Relaxed surfaces of YCo3Ni2 (P6/mmm)

Miller indices refer to the conventional cell with roughly a = 4.9 Å, c = 4.0 Å. A slab's termination, or an adsorbate's site, needn't be the most stable one. Unless it was free, the lattice is the bulk crystal's, which may come from another functional.

A (10-10) slab (6 Co, 4 Ni and 2 Y atoms, net moment 11.1 μB), relaxed in RPBE with the first 6 atoms held:
12
Lattice="4.07 0 0 0 4.9057 0 0 0 22.3807" pbc="T T F"
Y 0 0 6.508
Co 2.035 2.453 6.526
Ni 0 2.453 7.783
Co 2.035 1.226 8.524
Co 2.035 3.679 8.524
Ni 0 0 9.232
Y 0 2.453 10.648
Co 2.035 0 10.687
Ni 0 0 12.405
Co 2.035 1.257 12.72
Co 2.035 3.649 12.72
Ni 0 2.453 13.305

A (10-10) slab (6 Co, 4 Ni and 2 Y atoms, net moment 11.1 μB), relaxed in RPBE with the first 6 atoms held:
12
Lattice="4.07 0 0 0 4.9057 0 0 0 22.3807" pbc="T T F"
Ni 0 2.453 6.58
Co 2.035 1.256 7.179
Co 2.035 3.65 7.179
Ni 0 0 7.495
Co 2.035 0 9.232
Y 0 2.453 9.232
Ni 0 0 10.672
Co 2.035 1.19 11.394
Co 2.035 3.716 11.394
Ni 0 2.453 12.1
Y 0 0 13.4
Co 2.035 2.453 13.36

A (10-10) slab with O added as an adsorbate (12 Co, 8 Ni, 1 O and 4 Y atoms, net moment 22.6 μB), relaxed in RPBE with the first 12 atoms held:
25
Lattice="4.07 4.9057 0 -4.07 4.9057 0 0 0 22.3807" pbc="T T F"
Ni 0 2.453 6.58
Ni 0 7.359 6.58
Co -2.035 3.65 7.179
Co 2.035 3.65 7.179
Co -2.035 6.162 7.179
Co 2.035 6.162 7.179
Ni 0 0 7.495
Ni 0 4.906 7.495
Y 0 2.453 9.232
Co -2.035 4.906 9.232
Co 2.035 4.906 9.232
Y 0 7.359 9.232
Ni 0.007 0.012 10.714
Ni -0.007 4.918 10.714
Co 2.035 3.67 11.297
Co -2.035 3.73 11.38
Co 2.035 6.089 11.398
Co -2.035 6.112 11.475
Ni 0.002 2.424 12.089
Ni -0.002 7.33 12.089
Co -2.035 2.532 13.314
Co 2.035 2.508 13.453
Y 0.208 4.856 13.548
Y 3.862 4.856 13.548
O 2.035 4.11 14.513
